Relaxed structures from a DFT study of gaseous P2H4; name: diphosphane

They can include metastable forms and fragments. An ion may have rearranged or come apart. Learned potentials proposed many of the starting structures.

The neutral form of the molecule with SMILES PP (4 H and 2 P atoms, singlet), relaxed in ωB97X-D3(BJ):
6
pbc="F F F"
P -1.068 -0.522 -0.176
P 0.722 0.631 -0.724
H -0.68 -0.982 1.103
H -1.786 0.59 0.321
H 1.497 -0.499 -1.073
H 1.315 0.782 0.55

The cation of the molecule with SMILES PP (4 H and 2 P atoms, charge +1, doublet), relaxed in ωB97X-D3(BJ):
6
pbc="F F F"
P -0.856 -0.576 0.234
P 0.859 0.582 -0.233
H -1.134 -0.232 1.57
H -1.887 0.059 -0.483
H 1.131 0.229 -1.568
H 1.886 -0.062 0.481

The anion of the molecule with SMILES PP (4 H and 2 P atoms, charge -1, doublet), relaxed in ωB97X-D3(BJ):
6
pbc="F F F"
P -1.384 -0.343 0.094
P 1.393 0.351 -0.025
H -1.065 -1.265 1.126
H -1.107 -1.291 -0.928
H 1.052 1.145 -1.152
H 1.11 1.404 0.885

The neutral form of the molecule with SMILES [PH]P (3 H and 2 P atoms, doublet), relaxed in ωB97X-D3(BJ):
5
pbc="F F F"
P 1.17 -0.725 0.357
P -0.656 -0.049 -0.585
H 1.886 0.418 -0.087
H -1.553 -0.809 0.199
H -0.847 1.165 0.116

The cation of the molecule with SMILES [PH]P (3 H and 2 P atoms, charge +1, singlet), relaxed in ωB97X-D3(BJ):
5
pbc="F F F"
P 1.323 -0.653 0.373
P -0.528 -0.13 -0.074
H 1.724 0.697 0.189
H -1.558 -1.073 -0.084
H -0.961 1.159 -0.404

The anion of the molecule with SMILES [PH]P (3 H and 2 P atoms, charge -1, singlet), relaxed in ωB97X-D3(BJ):
5
pbc="F F F"
P 1.354 -0.344 0.314
P -0.659 0.168 -0.289
H 1.787 -0.449 -1.04
H -1.492 -0.678 0.505
H -0.991 1.304 0.51
